Relaxed structures: I4/m Ti4O5(101) on Fddd TiSi2(010)

4 cells of Ti4O5(101) on 5 of TiSi2(010), with [1-1-1] along [101]; the film is strained by +3.6% and −4.4% in the plane and −0.2% along its normal. The learned potential PET-MAD placed the film on the substrate, for up to three pairs of terminations. DFT then relaxed up to 6 Å on each side of the interface, with the rest of the substrate held and the rest of the film rigid, and the same atoms of each slab alone.

The interface (80 O, 60 Si and 94 Ti atoms), relaxed in r2SCAN+rVV10:
234
Lattice="-2.3886 4.2541 0 -19.109 -8.5082 0 0 0 40.32" pbc="T T F"
Si -15.536 -6.393 7.201
Si -13.148 -2.139 7.201
Si -8.37 -2.139 7.201
Si -5.982 2.115 7.201
Si -1.204 2.115 7.201
Ti -21.492 -4.256 7.735
Ti -16.715 -4.256 7.735
Ti -11.938 -4.256 7.735
Ti -9.549 -0.002 7.735
Ti -4.772 -0.002 7.735
Si -17.915 -6.378 8.477
Si -15.526 -2.124 8.477
Si -10.749 -2.124 8.477
Si -5.972 -2.124 8.477
Si -3.583 2.13 8.477
Si -19.107 -4.254 8.881
Si -14.33 -4.254 8.881
Si -9.552 -4.254 8.881
Si -7.164 0 8.881
Si -2.387 0 8.881
Ti -15.528 -6.38 9.809
Ti -13.14 -2.126 9.809
Ti -8.362 -2.126 9.809
Ti -5.974 2.128 9.809
Ti -1.197 2.128 9.809
Si -16.721 -4.253 10.492
Si -11.944 -4.253 10.492
Si -9.555 0.001 10.492
Si -4.778 0.001 10.492
Si -0.001 0.001 10.492
Si -17.918 -6.382 11.049
Si -15.53 -2.128 11.049
Si -10.752 -2.128 11.049
Si -5.975 -2.128 11.049
Si -3.587 2.126 11.049
Ti -19.109 -4.253 11.782
Ti -14.331 -4.253 11.782
Ti -9.554 -4.253 11.782
Ti -7.166 0.001 11.782
Ti -2.388 0.001 11.782
Si -15.526 -6.381 12.506
Si -13.137 -2.127 12.506
Si -8.36 -2.127 12.506
Si -5.972 2.127 12.506
Si -1.194 2.127 12.506
Si -16.72 -4.254 13.128
Si -11.943 -4.254 13.128
Si -9.555 0 13.128
Si -4.777 0 13.128
Si 0 0 13.128
Ti -15.534 -2.111 13.825
Ti -10.746 -2.126 13.789
Ti -17.911 -6.376 13.877
Ti -5.98 -2.137 13.875
Ti -3.587 2.121 13.915
Si -14.335 -4.238 14.54
Si -9.525 -4.229 14.545
Si -19.093 -4.242 14.605
Si -2.414 -0.023 14.605
Si -7.177 -0.009 14.705
Si -13.148 -2.059 15.065
Si -20.269 -6.405 15.175
Si -15.516 -6.352 15.167
Si -8.328 -2.155 15.249
Si -6.005 2.108 15.26
Ti -16.648 -4.195 15.822
Ti -11.988 -4.198 15.788
Ti -4.845 -0.05 16.04
Ti -9.563 -0.007 16.012
Ti -21.431 -4.266 16.058
Si -10.709 -2.175 16.278
Si -15.527 -2.029 16.547
Si -3.584 2.081 16.713
Si -17.736 -6.346 16.997
Si -18.941 -4.259 17.124
Si -7.288 -0.088 17.214
Si -2.396 -0.049 17.213
Si -14.242 -4.086 17.265
Si -6.098 -2.185 17.606
Ti -13.079 -1.728 17.655
Ti -20.183 -6.458 17.88
Ti -8.634 -2.468 17.97
Ti -15.348 -6.398 18.129
Ti -6.04 2.102 18.125
Si -11.137 -3.422 18.229
Si -10.715 -0.906 18.223
Si -16.632 -4.323 18.275
Si -4.451 0.255 18.603
Si -20.91 -4.042 18.749
Si -15.306 -1.571 18.942
Ti -9.085 0.324 19.606
Ti -2.263 -0.432 19.784
Ti -17.709 -6.031 19.892
Ti -13.351 -3.022 19.946
O -15.832 -6.763 20.283
Ti -12.017 -0.134 20.3
Ti -5.469 -1.281 20.375
O -7.371 -0.431 20.406
O -11.507 -3.596 20.549
Ti -16.279 -3.323 20.549
Ti -1.336 2.051 20.532
O -3.216 2.796 20.544
O -6.096 2.147 20.674
O -10.225 -0.961 20.976
Ti -4.352 1.21 20.968
O -14.537 -4.214 21.062
Ti -19.361 -3.994 21.103
O -18.719 -7.25 21.246
Ti -8.442 -1.956 21.152
Ti -12.636 -5.143 21.319
O -6.632 -2.754 21.428
O -13.126 -1.651 21.531
O -17.445 -4.799 21.557
O -2.475 0.516 21.589
Ti -7.159 0.832 21.911
Ti -15.579 -5.578 21.992
Ti -11.249 -2.281 21.97
Ti -0.637 -0.21 22.093
O -5.308 -0.126 22.239
O -9.49 -3.342 22.315
O -20.315 -5.398 22.41
O -16.124 -2.297 22.378
O -16.448 -7.197 22.96
O -12.228 -3.924 23.036
O -8.036 -0.762 22.98
O -3.928 2.415 22.999
Ti -6.239 -1.764 23.231
Ti -17.037 -3.921 23.345
Ti -12.822 -0.679 23.329
Ti -2.128 1.438 23.371
O -15.14 -4.63 23.816
O -10.949 -1.454 23.822
O -6.773 1.751 23.766
O -19.338 -7.805 23.875
Ti -13.25 -5.442 24.091
Ti -19.805 -4.356 24.094
Ti -9.03 -2.265 24.076
Ti -4.889 0.967 24.068
O -18.086 -5.262 24.434
O -7.296 -3.126 24.388
O -13.895 -2.058 24.413
O -3.175 0.073 24.438
Ti -16.333 -6.111 24.727
Ti -7.965 0.27 24.737
Ti -12.163 -2.912 24.772
Ti -3.823 3.476 24.753
O -10.259 -3.741 25.037
O -16.836 -2.688 25.037
O -6.066 -0.555 24.995
O -1.905 2.659 25.048
Ti -19.138 -6.61 25.523
Ti -14.958 -3.419 25.523
Ti -4.21 -1.292 25.523
Ti -10.778 -0.228 25.523
O -17.275 -7.565 25.857
O -13.095 -4.375 25.857
O -8.915 -1.184 25.857
O -4.735 2.006 25.857
O -15.879 -5.073 26.509
O -11.699 -1.882 26.509
O -0.95 0.245 26.509
O -7.519 1.309 26.509
Ti -14.015 -6.026 26.853
Ti -20.584 -4.962 26.853
Ti -9.835 -2.835 26.853
Ti -5.655 0.355 26.853
O -18.716 -5.681 27.311
O -14.536 -2.49 27.311
O -3.787 -0.363 27.311
O -10.356 0.7 27.311
Ti -16.875 -6.597 27.648
Ti -12.695 -3.407 27.648
Ti -8.515 -0.216 27.648
Ti -4.335 2.974 27.648
O -10.949 -4.202 27.937
O -17.517 -3.139 27.937
O -6.768 -1.012 27.937
O -2.588 2.179 27.937
Ti -15.741 -3.921 28.223
Ti -4.993 -1.794 28.223
Ti -11.561 -0.73 28.223
Ti -0.812 1.397 28.223
O -18.113 -8.043 28.559
O -13.933 -4.852 28.559
O -9.753 -1.662 28.559
O -5.573 1.529 28.559
Ti -18.619 -4.466 28.97
Ti -7.87 -2.339 28.97
Ti -14.438 -1.275 28.97
Ti -3.69 0.852 28.97
O -16.728 -5.419 29.316
O -12.548 -2.228 29.316
O -1.8 -0.101 29.316
O -8.368 0.962 29.316
O -19.466 -6.07 30.016
O -15.286 -2.88 30.016
O -4.537 -0.753 30.016
O -11.106 0.311 30.016
Ti -17.639 -7.029 30.305
Ti -13.459 -3.839 30.305
Ti -9.279 -0.648 30.305
Ti -5.099 2.542 30.305
O -11.592 -4.607 30.724
O -18.16 -3.543 30.724
O -7.412 -1.416 30.724
O -3.231 1.775 30.724
Ti -16.276 -4.377 31.032
Ti -5.527 -2.25 31.032
Ti -12.096 -1.186 31.032
Ti -1.347 0.941 31.032
O -14.517 -5.224 31.433
O -21.086 -4.161 31.433
O -10.337 -2.034 31.433
O -6.157 1.157 31.433
O -17.401 -5.797 31.96
Ti -19.285 -4.958 31.985
Ti -8.536 -2.831 31.985
O -13.221 -2.606 31.96
Ti -15.105 -1.768 31.985
O -2.473 -0.479 31.96
Ti -4.356 0.359 31.985
O -9.041 0.584 31.96
Ti -15.621 -6.727 32.304
Ti -11.441 -3.536 32.304
Ti -7.261 -0.345 32.304
Ti -3.081 2.845 32.304
O -16.173 -3.214 32.613
O -5.424 -1.087 32.613
O -11.993 -0.023 32.613
O -1.244 2.104 32.613
O -12.31 -4.866 33.282
O -18.878 -3.803 33.282
O -8.13 -1.676 33.282
O -3.95 1.515 33.282

The strained slab of I4/m Ti4O5(101) alone (80 O and 64 Ti atoms), relaxed in r2SCAN+rVV10:
144
Lattice="-2.3886 4.2541 0 -19.109 -8.5082 0 0 0 26.88" pbc="T T F"
O -15.758 -6.568 6.876
Ti -17.602 -5.819 6.856
O -11.578 -3.376 6.872
Ti -13.421 -2.625 6.856
Ti -2.673 -0.499 6.856
O -7.398 -0.186 6.873
Ti -9.242 0.563 6.856
O -3.218 3.005 6.872
Ti -9.806 -4.11 7.302
Ti -16.373 -3.047 7.307
Ti -5.626 -0.92 7.305
Ti -1.446 2.271 7.303
O -18.752 -7.223 7.527
O -14.57 -4.031 7.527
O -10.391 -0.841 7.528
O -6.211 2.35 7.527
Ti -12.732 -4.813 7.97
Ti -19.302 -3.753 7.971
Ti -8.553 -1.625 7.971
Ti -4.372 1.567 7.971
O -17.454 -4.65 8.368
O -6.704 -2.521 8.368
O -13.272 -1.455 8.369
O -2.523 0.671 8.369
Ti -15.572 -5.398 8.608
Ti -11.391 -2.209 8.606
Ti -0.642 -0.082 8.607
Ti -7.211 0.982 8.607
O -20.312 -5.235 9.08
O -9.563 -3.107 9.08
O -16.132 -2.042 9.08
O -5.383 0.084 9.08
O -16.452 -6.956 9.734
O -12.272 -3.765 9.735
O -8.092 -0.575 9.734
O -3.912 2.616 9.735
Ti -17.026 -3.673 10.047
Ti -6.277 -1.546 10.049
Ti -12.846 -0.482 10.051
Ti -2.097 1.645 10.051
O -19.35 -7.609 10.479
O -15.17 -4.417 10.479
O -10.99 -1.227 10.479
O -6.81 1.963 10.479
Ti -13.296 -5.24 10.823
Ti -19.864 -4.178 10.824
Ti -9.116 -2.051 10.823
Ti -4.936 1.141 10.823
O -18.113 -5.039 11.133
O -7.365 -2.912 11.134
O -13.934 -1.848 11.134
O -3.185 0.279 11.134
Ti -16.364 -5.875 11.469
Ti -12.184 -2.683 11.469
Ti -1.435 -0.556 11.469
Ti -8.004 0.507 11.469
O -10.31 -3.543 11.748
O -16.878 -2.478 11.746
O -6.13 -0.352 11.747
O -1.95 2.838 11.748
Ti -19.181 -6.387 12.226
Ti -15.001 -3.196 12.226
Ti -4.252 -1.069 12.226
Ti -10.821 -0.006 12.226
O -17.317 -7.343 12.56
O -13.137 -4.152 12.56
O -8.957 -0.962 12.56
O -4.777 2.229 12.56
O -15.922 -4.85 13.213
O -11.742 -1.659 13.213
O -0.993 0.468 13.213
O -7.561 1.531 13.213
Ti -14.058 -5.803 13.556
Ti -20.626 -4.74 13.556
Ti -9.878 -2.613 13.556
Ti -5.697 0.578 13.556
O -18.758 -5.458 14.014
O -8.009 -3.331 14.014
O -14.578 -2.267 14.014
O -3.829 -0.14 14.014
Ti -16.918 -6.375 14.351
Ti -12.738 -3.184 14.351
Ti -8.557 0.006 14.351
Ti -4.377 3.197 14.351
O -10.991 -3.98 14.641
O -17.56 -2.916 14.641
O -6.811 -0.789 14.641
O -2.631 2.401 14.641
Ti -19.964 -6.888 14.926
Ti -15.784 -3.698 14.926
Ti -5.035 -1.571 14.926
Ti -11.604 -0.507 14.926
O -18.156 -7.82 15.262
O -13.976 -4.63 15.262
O -9.795 -1.439 15.262
O -5.615 1.751 15.262
Ti -12.092 -5.306 15.673
Ti -18.661 -4.243 15.673
Ti -7.912 -2.116 15.673
Ti -3.732 1.075 15.673
O -16.771 -5.196 16.019
O -12.591 -2.006 16.019
O -1.842 0.121 16.019
O -8.411 1.185 16.019
O -19.508 -5.848 16.719
O -8.759 -3.72 16.719
O -15.328 -2.657 16.719
O -4.579 -0.53 16.719
Ti -17.682 -6.807 17.008
Ti -13.502 -3.616 17.008
Ti -9.322 -0.426 17.008
Ti -5.141 2.765 17.008
O -11.634 -4.384 17.427
O -18.203 -3.32 17.427
O -7.454 -1.193 17.427
O -3.274 1.997 17.427
Ti -16.318 -4.154 17.735
Ti -5.569 -2.027 17.735
Ti -12.138 -0.964 17.735
Ti -1.39 1.164 17.735
O -18.74 -8.192 18.137
O -14.56 -5.002 18.137
O -10.38 -1.811 18.137
O -6.2 1.379 18.137
O -17.444 -5.574 18.663
Ti -19.328 -4.736 18.688
Ti -8.579 -2.609 18.688
O -13.264 -2.384 18.663
Ti -15.147 -1.545 18.688
O -2.515 -0.257 18.663
Ti -4.399 0.582 18.688
O -9.084 0.807 18.663
Ti -15.663 -6.504 19.007
Ti -11.483 -3.313 19.007
Ti -7.303 -0.123 19.007
Ti -3.123 3.068 19.007
O -20.395 -6.181 19.317
O -9.646 -4.054 19.317
O -16.215 -2.991 19.317
O -5.466 -0.864 19.317
O -12.352 -4.644 19.985
O -18.921 -3.58 19.985
O -8.172 -1.453 19.985
O -3.992 1.737 19.985

The interface (80 O, 60 Si and 94 Ti atoms), relaxed in r2SCAN+rVV10:
234
Lattice="-2.3886 4.2541 0 -19.109 -8.5082 0 0 0 40.32" pbc="T T F"
Si -15.536 -6.393 7.314
Si -13.148 -2.139 7.314
Si -8.37 -2.139 7.314
Si -5.982 2.115 7.314
Si -1.204 2.115 7.314
Ti -21.492 -4.256 7.848
Ti -16.715 -4.256 7.848
Ti -11.938 -4.256 7.848
Ti -9.549 -0.002 7.848
Ti -4.772 -0.002 7.848
Si -17.915 -6.378 8.59
Si -15.526 -2.124 8.59
Si -10.749 -2.124 8.59
Si -5.972 -2.124 8.59
Si -3.583 2.13 8.59
Si -19.107 -4.254 8.994
Si -14.33 -4.254 8.994
Si -9.552 -4.254 8.994
Si -7.164 0 8.994
Si -2.387 0 8.994
Ti -15.528 -6.38 9.922
Ti -13.14 -2.126 9.922
Ti -8.362 -2.126 9.922
Ti -5.974 2.128 9.922
Ti -1.197 2.128 9.922
Si -16.721 -4.253 10.605
Si -11.944 -4.253 10.605
Si -9.555 0.001 10.605
Si -4.778 0.001 10.605
Si -0.001 0.001 10.605
Si -17.918 -6.382 11.162
Si -15.53 -2.128 11.162
Si -10.752 -2.128 11.162
Si -5.975 -2.128 11.162
Si -3.587 2.126 11.162
Ti -19.109 -4.253 11.895
Ti -14.331 -4.253 11.895
Ti -9.554 -4.253 11.895
Ti -7.166 0.001 11.895
Ti -2.388 0.001 11.895
Si -15.526 -6.381 12.619
Si -13.137 -2.127 12.619
Si -8.36 -2.127 12.619
Si -5.972 2.127 12.619
Si -1.194 2.127 12.619
Si -16.72 -4.254 13.241
Si -11.943 -4.254 13.241
Si -9.555 0 13.241
Si -4.777 0 13.241
Si 0 0 13.241
Ti -15.529 -2.123 13.944
Ti -17.925 -6.378 14.007
Ti -10.74 -2.138 13.999
Ti -5.979 -2.119 14.021
Ti -3.578 2.128 14.015
Si -14.339 -4.248 14.614
Si -19.14 -4.258 14.687
Si -11.904 0.012 14.652
Si -7.186 0.007 14.738
Si -2.375 0 14.714
Si -15.505 -6.397 15.225
Si -13.138 -2.105 15.217
Si -8.338 -2.126 15.318
Si -5.967 2.125 15.29
Si -1.22 2.136 15.348
Ti -11.948 -4.236 15.879
Ti -4.775 0.003 16.003
Ti -16.694 -4.286 16.091
Ti -9.572 -0.022 16.085
Ti -0.012 0.016 16.129
Si -15.455 -2.143 16.662
Si -17.907 -6.374 16.776
Si -10.771 -2.172 16.753
Si -5.978 -2.132 16.796
Si -3.622 2.142 17.035
Si -14.14 -4.317 17.096
Si -11.968 -0.023 17.194
Si -2.403 0.083 17.245
Si -19.044 -4.308 17.263
Si -7.213 -0.027 17.498
Ti -15.393 -6.426 17.917
Ti -6.033 2.219 18.042
Ti -13.29 -2.074 18.101
Ti -8.211 -2.319 18.233
Ti -1.275 2.242 18.211
Si -11.681 -3.911 18.336
Si -4.777 0.18 18.536
Si -15.806 -3.977 18.649
Si -18.338 -7.726 18.701
Si -10.115 -0.738 18.664
Ti -3.735 3.39 19.508
O -7.117 -2.503 20.015
O -13.509 -1.584 20.074
Ti -7.644 0.658 20.115
O -17.868 -4.759 20.31
O -2.573 0.407 20.297
O -1.794 2.872 20.444
Ti -11.661 -2.469 20.455
Ti -16.104 -5.672 20.592
Ti -3.919 -0.98 20.686
Ti -18.919 -6.279 20.813
O -9.877 -3.341 20.834
O -16.611 -2.21 20.815
O -5.877 -0.16 20.846
Ti -14.726 -2.989 20.858
Ti -10.418 0.144 21.008
O -4.503 2.315 21.278
O -12.909 -3.844 21.364
O -8.617 -0.637 21.449
O -17.129 -7.101 21.47
Ti -11.115 -4.749 21.738
Ti -6.925 -1.59 21.716
Ti -2.716 1.589 21.728
Ti -17.74 -3.636 21.859
O -7.375 1.868 21.884
O -15.767 -4.448 22.077
O -11.595 -1.33 22.101
O -0.756 0.94 22.106
Ti -20.489 -4.347 22.26
Ti -13.869 -5.221 22.392
Ti -9.688 -2.052 22.379
Ti -5.604 1.065 22.457
O -18.719 -5.232 22.819
O -7.894 -3.052 22.846
O -14.499 -2.004 22.799
O -3.775 0.11 22.772
O -2.321 2.721 23.431
O -10.649 -3.651 23.467
O -17.22 -2.545 23.509
O -6.495 -0.527 23.457
Ti -15.396 -3.588 23.837
Ti -4.652 -1.511 23.762
Ti -11.218 -0.397 23.814
Ti -19.606 -6.783 23.89
O -17.746 -7.577 24.213
O -5.141 2.074 24.241
O -13.519 -4.337 24.263
O -9.356 -1.171 24.258
Ti -11.651 -5.166 24.538
Ti -18.25 -4.088 24.524
Ti -3.304 1.232 24.478
Ti -7.462 -1.985 24.582
O -16.504 -4.961 24.866
O -12.299 -1.77 24.883
O -1.574 0.346 24.879
O -8.107 1.401 24.863
Ti -14.739 -5.777 25.233
Ti -10.557 -2.616 25.23
Ti -6.34 0.595 25.166
Ti -2.198 3.765 25.199
O -19.414 -5.597 25.508
O -8.665 -3.47 25.508
O -15.234 -2.407 25.508
O -4.485 -0.28 25.508
Ti -17.551 -6.313 25.969
Ti -13.37 -3.122 25.969
Ti -2.622 -0.995 25.969
Ti -9.191 0.068 25.969
O -11.507 -4.078 26.304
O -18.076 -3.015 26.304
O -7.327 -0.888 26.304
O -3.147 2.303 26.304
O -18.471 -7.966 26.956
O -14.291 -4.776 26.956
O -10.111 -1.585 26.956
O -5.931 1.605 26.956
Ti -18.996 -4.666 27.3
Ti -8.247 -2.538 27.3
Ti -14.816 -1.475 27.3
Ti -4.067 0.652 27.3
O -17.128 -5.384 27.758
O -12.948 -2.193 27.758
O -2.199 -0.066 27.758
O -8.768 0.997 27.758
Ti -15.287 -6.301 28.095
Ti -11.107 -3.11 28.095
Ti -6.927 0.081 28.095
Ti -2.747 3.271 28.095
O -20.082 -6.017 28.353
O -9.333 -3.89 28.353
O -15.902 -2.826 28.353
O -5.153 -0.699 28.353
Ti -18.329 -6.824 28.651
Ti -14.149 -3.634 28.651
Ti -3.4 -1.507 28.651
Ti -9.969 -0.443 28.651
O -12.332 -4.544 29.017
O -18.9 -3.481 29.017
O -8.152 -1.353 29.017
O -3.971 1.837 29.017
Ti -17.008 -4.151 29.406
Ti -6.26 -2.024 29.406
Ti -12.828 -0.96 29.406
Ti -2.079 1.167 29.406
O -15.148 -5.111 29.761
O -10.968 -1.921 29.761
O -0.219 0.206 29.761
O -6.788 1.27 29.761
O -17.886 -5.798 30.433
O -13.706 -2.607 30.433
O -2.957 -0.48 30.433
O -9.525 0.583 30.433
Ti -16.032 -6.722 30.797
Ti -11.852 -3.531 30.797
Ti -7.672 -0.341 30.797
Ti -3.492 2.85 30.797
O -9.99 -4.314 31.138
O -16.559 -3.25 31.138
O -5.81 -1.123 31.138
O -1.63 2.067 31.138
Ti -18.897 -7.322 31.566
Ti -14.717 -4.131 31.566
Ti -10.537 -0.941 31.566
Ti -6.357 2.25 31.566
O -12.891 -4.911 31.889
O -19.46 -3.848 31.889
O -8.711 -1.721 31.889
O -4.531 1.47 31.889
Ti -17.734 -4.828 32.201
Ti -6.985 -2.701 32.201
Ti -13.553 -1.637 32.201
Ti -2.805 0.49 32.201
O -15.891 -5.532 32.547
O -11.711 -2.341 32.547
O -0.962 -0.214 32.547
O -7.531 0.85 32.547
Ti -20.63 -5.271 32.647
Ti -9.881 -3.144 32.647
Ti -16.45 -2.081 32.647
Ti -5.701 0.046 32.647
O -18.831 -6.083 33.14
O -14.651 -2.892 33.14
O -3.903 -0.765 33.14
O -10.471 0.298 33.14

The strained slab of I4/m Ti4O5(101) alone (80 O and 64 Ti atoms), relaxed in r2SCAN+rVV10:
144
Lattice="-2.3886 4.2541 0 -19.109 -8.5082 0 0 0 26.88" pbc="T T F"
O -17.709 -4.728 6.903
O -6.961 -2.601 6.904
O -13.53 -1.537 6.903
O -2.78 0.59 6.902
Ti -15.929 -5.595 7.409
O -20.681 -5.324 7.439
O -9.932 -3.197 7.438
Ti -11.749 -2.404 7.409
O -16.501 -2.133 7.439
Ti -1 -0.278 7.409
O -5.753 -0.006 7.438
Ti -7.569 0.786 7.409
Ti -18.862 -5.961 7.804
Ti -14.682 -2.771 7.804
Ti -3.934 -0.643 7.804
Ti -10.502 0.418 7.804
O -17.119 -6.984 8.187
O -12.938 -3.794 8.187
O -8.758 -0.603 8.188
O -4.579 2.587 8.187
Ti -11.111 -4.61 8.505
Ti -17.68 -3.546 8.505
Ti -6.931 -1.418 8.505
Ti -2.751 1.771 8.505
O -15.765 -4.425 8.914
O -11.585 -1.235 8.915
O -0.836 0.892 8.914
O -7.405 1.956 8.914
Ti -13.897 -5.244 9.213
Ti -20.465 -4.181 9.213
Ti -9.717 -2.054 9.213
Ti -5.536 1.137 9.213
O -18.658 -5.093 9.66
O -7.91 -2.966 9.659
O -14.478 -1.902 9.66
O -3.729 0.225 9.66
O -10.638 -3.613 10.283
O -17.207 -2.55 10.283
O -6.458 -0.423 10.283
O -2.278 2.768 10.283
Ti -19.55 -6.724 10.647
Ti -15.37 -3.534 10.647
Ti -4.621 -1.407 10.648
Ti -11.19 -0.343 10.647
O -17.682 -7.439 11.054
O -13.502 -4.248 11.054
O -9.322 -1.058 11.054
O -5.142 2.133 11.054
Ti -11.645 -5.095 11.395
Ti -18.213 -4.032 11.395
Ti -7.465 -1.905 11.395
Ti -3.284 1.286 11.395
O -16.469 -4.889 11.702
O -12.289 -1.698 11.702
O -1.54 0.429 11.702
O -8.109 1.492 11.702
Ti -14.701 -5.698 12.015
Ti -21.27 -4.635 12.015
Ti -10.522 -2.508 12.015
Ti -6.341 0.683 12.015
O -19.412 -5.513 12.323
O -8.663 -3.386 12.323
O -15.232 -2.323 12.323
O -4.483 -0.196 12.323
Ti -17.549 -6.229 12.784
Ti -13.368 -3.038 12.784
Ti -2.62 -0.911 12.784
Ti -9.188 0.152 12.784
O -11.505 -3.994 13.118
O -18.074 -2.931 13.118
O -7.325 -0.804 13.118
O -3.145 2.387 13.118
O -18.469 -7.882 13.771
O -14.289 -4.692 13.771
O -10.109 -1.501 13.771
O -5.929 1.689 13.771
Ti -18.994 -4.582 14.114
Ti -8.245 -2.455 14.114
Ti -14.814 -1.391 14.114
Ti -4.065 0.736 14.114
O -17.126 -5.3 14.572
O -12.946 -2.109 14.572
O -2.197 0.018 14.572
O -8.766 1.081 14.572
Ti -15.285 -6.217 14.909
Ti -11.105 -3.026 14.909
Ti -6.925 0.165 14.909
Ti -2.745 3.355 14.909
O -20.08 -5.933 15.167
O -9.331 -3.806 15.167
O -15.9 -2.742 15.167
O -5.151 -0.615 15.167
Ti -18.327 -6.74 15.466
Ti -14.147 -3.55 15.466
Ti -3.398 -1.423 15.466
Ti -9.967 -0.359 15.466
O -12.33 -4.46 15.831
O -18.898 -3.397 15.831
O -8.15 -1.27 15.831
O -3.97 1.921 15.831
Ti -17.006 -4.067 16.221
Ti -6.258 -1.94 16.221
Ti -12.826 -0.877 16.221
Ti -2.078 1.25 16.221
O -15.146 -5.027 16.575
O -10.966 -1.837 16.575
O -0.217 0.29 16.575
O -6.786 1.354 16.575
O -17.884 -5.714 17.247
O -13.703 -2.524 17.247
O -2.955 -0.397 17.247
O -9.523 0.667 17.247
Ti -16.03 -6.638 17.612
Ti -11.85 -3.447 17.612
Ti -7.67 -0.257 17.612
Ti -3.49 2.934 17.612
O -9.988 -4.23 17.952
O -16.557 -3.167 17.952
O -5.808 -1.039 17.952
O -1.628 2.151 17.952
Ti -18.895 -7.238 18.381
Ti -14.715 -4.048 18.381
Ti -10.535 -0.857 18.381
Ti -6.355 2.333 18.381
O -12.889 -4.827 18.703
O -19.457 -3.764 18.703
O -8.709 -1.637 18.703
O -4.529 1.554 18.703
Ti -17.732 -4.744 19.016
Ti -6.983 -2.617 19.016
Ti -13.552 -1.553 19.016
Ti -2.803 0.574 19.016
O -15.889 -5.448 19.361
O -11.709 -2.257 19.361
O -0.96 -0.13 19.361
O -7.529 0.934 19.361
Ti -14.059 -6.251 19.462
Ti -20.628 -5.187 19.462
Ti -9.879 -3.06 19.462
Ti -5.699 0.13 19.462
O -18.829 -5.999 19.954
O -14.649 -2.808 19.954
O -3.901 -0.681 19.954
O -10.469 0.382 19.954
